Relaxed surfaces of Zr3Si4Se (I-4m2)

Miller indices refer to the conventional cell with roughly a = 3.7 Å, c = 41.4 Å. A slab's termination, or an adsorbate's site, needn't be the most stable one. Unless it was free, the lattice is the bulk crystal's, which may come from another functional.

A (105) slab (8 Se, 32 Si and 24 Zr atoms), relaxed in r2SCAN with the first 25 atoms held:
64
Lattice="3.6833 0 0 -1.8417 22.7922 0 0 0 28.5382" pbc="T T F"
Zr 1.842 16.618 11.762
Zr 1.842 3.959 12.211
Zr 0 8.417 12.166
Zr 1.842 13.087 12.216
Zr 1.842 22.081 12.161
Si 1.842 19.167 12.888
Si 1.842 1.247 13.026
Si 1.842 10.384 13.035
Si 0 15.257 13.174
Se 1.842 6.763 13.449
Si 0 20.57 13.508
Si 0 13.109 14.239
Se 0 4.125 14.297
Zr 0 17.805 14.299
Si 0 0.509 14.714
Si 0 9.634 14.717
Zr 1.842 15.13 15.131
Zr 0 6.928 15.536
Zr 1.842 20.593 15.531
Zr 1.842 2.471 15.58
Zr 1.842 11.599 15.585
Si 1.842 17.679 16.257
Si 1.842 8.896 16.404
Si 0 22.552 16.396
Si 0 13.769 16.543
Se 0 7.221 7.505
Si 0 16.261 7.504
Si 0 3.448 8.083
Si 0 12.356 8.058
Zr 1.842 18.011 8.42
Zr 1.842 5.628 8.819
Zr 1.842 14.543 8.805
Zr 0 0.889 8.93
Zr 0 9.76 8.931
Si 1.842 20.703 9.223
Si 1.842 2.837 9.629
Si 1.842 11.815 9.598
Si 0 16.707 9.801
Si 0 21.989 10.007
Se 1.842 8.204 10.136
Si 0 14.55 10.83
Se 0 5.635 10.912
Zr 0 19.292 10.876
Si 0 1.998 11.387
Si 0 11.097 11.39
Se 1.842 5.245 16.822
Si 0 19.096 16.939
Se 0 2.672 17.618
Si 0 11.631 17.654
Zr 0 16.311 17.714
Si 0 8.069 18.141
Si 1.842 21.846 18.164
Zr 1.842 13.606 18.55
Zr 1.842 1.114 18.834
Zr 0 5.265 18.917
Zr 1.842 10.087 18.92
Zr 1.842 19.109 18.95
Si 1.842 7.431 19.636
Si 1.842 16.193 19.709
Si 0 21.28 19.694
Si 0 12.056 19.985
Se 1.842 3.665 20.24
Si 0 17.451 20.524
Zr 0 14.694 20.87

A (114) slab (10 Se, 40 Si and 30 Zr atoms), relaxed in r2SCAN with the first 29 atoms held:
80
Lattice="5.209 0 0 2.6045 21.4901 0 0 0 27.7847" pbc="T T F"
Si 1.302 3.217 11.96
Si 3.907 3.223 11.961
Se 2.605 8.593 11.961
Zr 5.209 9.558 12.202
Si 5.209 0.011 12.501
Si 6.511 16.339 12.554
Zr 2.605 0.824 12.704
Zr 3.907 16.994 12.717
Zr 2.605 13.722 13.242
Zr 6.511 19.042 13.229
Si 5.209 14.535 13.445
Si 3.907 19.697 13.393
Zr 5.209 4.988 13.745
Se 2.605 5.953 13.986
Si 3.907 11.323 13.985
Si 6.511 11.329 13.986
Si 1.302 2.592 14.488
Si 3.907 2.586 14.487
Se 5.209 7.962 14.487
Zr 2.605 8.926 14.729
Si 5.209 20.87 15.028
Si 3.907 15.708 15.081
Zr 5.209 0.193 15.231
Zr 6.511 16.363 15.244
Zr 5.209 13.09 15.769
Zr 3.907 18.41 15.756
Si 6.511 19.065 15.919
Si 2.605 13.903 15.972
Zr 2.605 4.357 16.271
Si 6.571 17.617 7.347
Zr 3.907 18.288 7.718
Si 5.165 15.869 8.206
Zr 6.532 20.237 8.219
Si 3.885 20.999 8.187
Zr 2.566 15.044 8.327
Se 2.619 7.085 8.74
Zr 5.227 6.249 9.035
Si 6.51 12.548 9.01
Si 3.862 12.561 8.97
Se 5.213 9.196 9.334
Si 1.356 3.843 9.538
Si 3.9 3.84 9.57
Si 2.656 0.723 9.715
Zr 2.604 10.116 9.745
Si 3.916 16.954 10.021
Zr 5.25 1.422 10.158
Zr 6.515 17.643 10.167
Zr 5.193 14.395 10.698
Zr 3.901 19.681 10.674
Si 2.597 15.153 10.933
Si 6.484 20.372 10.862
Zr 2.611 5.641 11.286
Si 3.889 11.961 11.433
Si 6.513 11.956 11.43
Se 5.215 6.648 11.573
Se 5.209 5.332 16.508
Si 1.324 10.688 16.506
Si 3.896 10.69 16.514
Se 2.606 7.258 16.898
Si 1.285 1.962 17.014
Si 3.918 1.972 17.015
Zr 5.211 8.261 17.189
Si 2.635 20.17 17.525
Zr 3.945 15.668 17.745
Zr 5.209 21.011 17.746
Si 6.56 15.037 17.891
Zr 2.605 12.463 18.24
Zr 6.496 17.811 18.286
Si 5.209 13.272 18.637
Zr 5.207 3.811 18.717
Si 3.877 18.291 18.719
Si 1.283 10.056 18.898
Si 3.933 10.052 18.919
Se 2.605 4.713 19.137
Si 1.271 1.39 19.445
Si 3.917 1.396 19.416
Zr 2.609 7.647 19.44
Se 5.213 6.809 19.727
Zr 2.623 20.472 20.095
Si 5.245 19.538 20.156

A (2 1 11) slab (14 Se, 56 Si and 42 Zr atoms), relaxed in r2SCAN with the first 43 atoms held:
112
Lattice="8.2362 0 0 2.4709 22.7326 0 0 0 26.0309" pbc="T T F"
Zr 1.647 1.986 10.977
Si 3.294 10 11.087
Zr 4.942 7.702 11.187
Si 6.589 5.198 11.378
Zr 5.765 21.596 11.436
Si 7.413 19.304 11.534
Zr 4.118 12.623 11.743
Si 5.765 10.322 11.845
Si 8.236 22.692 11.858
Si 4.118 1.695 12.001
Se 9.06 16.091 12.032
Se 6.589 13.863 12.102
Si 7.413 7.262 12.277
Si 9.883 19.626 12.292
Zr 0.824 4.907 12.402
Zr 3.294 17.331 12.391
Zr 6.589 2.643 12.488
Si 8.236 10.656 12.598
Zr 1.647 8.358 12.698
Si 3.294 5.854 12.888
Zr 2.471 22.252 12.947
Si 4.118 19.96 13.045
Zr 9.06 13.279 13.254
Si 2.471 0.616 13.368
Si 2.471 10.979 13.356
Si 0.824 2.352 13.512
Se 5.765 16.747 13.543
Se 3.294 14.52 13.613
Si 4.118 7.918 13.788
Si 6.589 20.283 13.803
Zr 5.765 5.563 13.913
Zr 8.236 17.987 13.902
Zr 3.294 3.299 13.999
Si 4.942 11.312 14.109
Zr 6.589 9.015 14.209
Si 8.236 6.511 14.399
Zr 4.942 0.176 14.458
Si 9.06 20.616 14.556
Zr 5.765 13.936 14.765
Si 7.413 1.273 14.879
Si 7.413 11.635 14.866
Si 5.765 3.008 15.023
Se 2.471 17.404 15.054
Se 2.53 14.104 7.45
Si 0.869 5.092 7.732
Si 3.449 17.69 7.912
Zr 2.466 2.959 7.998
Si 1.849 8.886 8.14
Si 4.916 3.85 8.189
Zr 4.807 15.269 8.197
Zr 3.228 6.358 8.314
Zr 4.191 20.237 8.519
Si 5.759 18.006 8.695
Si 6.652 21.369 8.726
Si 2.471 0.27 8.804
Zr 2.602 11.445 8.836
Se 7.406 14.826 8.811
Si 4.122 9.093 8.943
Se 5.05 12.525 9.017
Si 5.796 5.884 9.114
Si 8.201 18.337 9.319
Zr 7.418 3.635 9.362
Zr 9.873 15.968 9.398
Zr 4.872 1.334 9.468
Si 6.582 9.419 9.631
Zr 8.289 7.032 9.67
Si 1.641 4.557 9.893
Si 2.467 18.629 9.996
Zr 9.044 20.931 9.985
Si 7.39 1.021 10.274
Si 9.074 9.715 10.26
Zr 7.377 12.027 10.298
Si 3.277 22.073 10.251
Se 1.617 13.238 10.587
Se 4.077 15.381 10.651
Si 2.462 6.635 10.79
Si 4.932 18.953 10.813
Zr 4.129 4.243 10.879
Zr 6.606 16.621 10.931
Se 8.274 15.215 15.002
Si 9.065 8.53 15.333
Zr 4.977 18.588 15.345
Si 3.296 20.899 15.39
Zr 8.252 3.98 15.542
Zr 2.469 6.247 15.454
Si 1.662 11.979 15.649
Zr 3.294 9.655 15.741
Zr 1.62 0.839 15.962
Si 5.798 21.2 15.995
Si 4.884 7.262 16.107
Zr 2.485 14.641 16.244
Si 4.148 12.244 16.319
Si 4.161 1.944 16.589
Si 2.509 3.675 16.6
Se 7.308 18.08 16.627
Si 8.252 21.528 16.746
Se 4.949 15.763 16.845
Zr 9.753 19.199 16.823
Zr 7.412 6.908 16.918
Zr 4.985 4.629 16.958
Si 5.754 9.262 16.975
Si 6.624 12.563 16.996
Zr 8.25 10.313 17.145
Zr 6.745 1.537 17.373
Si 1.662 8.027 17.497
Zr 7.555 15.33 17.456
Si 10.546 21.765 17.477
Si 8.929 12.902 17.729
Si 0.856 2.82 18.073
Si 7.338 4.421 18.156
Se 9.823 16.502 18.195
Zr 1.619 5.399 18.37
